Relaxed crystal structures

Mg2Pt2Pb (P4/mbm), relaxed in r2SCAN:
{"group": "P4/mbm", "cell": {"a": 7.778, "c": 3.041}, "sites": [["Mg", "4g", 0.146, 0.646, 0], ["Pt", "4h", 0.3536, 0.8536, 0.5], ["Pb", "2b", 0, 0, 0.5]]}

Sc2Pd2Pb (P4/mbm), relaxed in r2SCAN:
{"group": "P4/mbm", "cell": {"a": 7.638, "c": 3.337}, "sites": [["Sc", "4g", 0.1675, 0.6675, 0], ["Pd", "4h", 0.3725, 0.8725, 0.5], ["Pb", "2b", 0, 0, 0.5]]}

Ti2Pd2Pb (P4/mbm), relaxed in r2SCAN:
{"group": "P4/mbm", "cell": {"a": 7.506, "c": 3.115}, "sites": [["Ti", "4g", 0.1648, 0.6648, 0], ["Pd", "4h", 0.3717, 0.8717, 0.5], ["Pb", "2b", 0, 0, 0.5]]}

Sc2Co2Pb (P4/mbm), relaxed in r2SCAN:
{"group": "P4/mbm", "cell": {"a": 7.253, "c": 3.394}, "sites": [["Sc", "4g", 0.177, 0.677, 0], ["Co", "4h", 0.3901, 0.8901, 0.5], ["Pb", "2b", 0, 0, 0.5]]}

Sc2Co2Pb (P4/mbm), no spin, relaxed in r2SCAN:
{"group": "P4/mbm", "cell": {"a": 6.976, "c": 3.54}, "sites": [["Sc", "4g", 0.1764, 0.6764, 0], ["Co", "4h", 0.3878, 0.8878, 0.5], ["Pb", "2b", 0, 0, 0.5]]}

Rh2CdPb2 (P4/mbm), relaxed in r2SCAN:
{"group": "P4/mbm", "cell": {"a": 7.397, "c": 3.613}, "sites": [["Pb", "4g", 0.1559, 0.6559, 0], ["Rh", "4h", 0.356, 0.856, 0.5], ["Cd", "2b", 0, 0, 0.5]]}

Zr2Cu2Pb (P4/mbm), relaxed in r2SCAN:
{"group": "P4/mbm", "cell": {"a": 6.819, "c": 3.988}, "sites": [["Zr", "4g", 0.1646, 0.6646, 0], ["Cu", "4h", 0.3763, 0.8763, 0.5], ["Pb", "2b", 0, 0, 0.5]]}
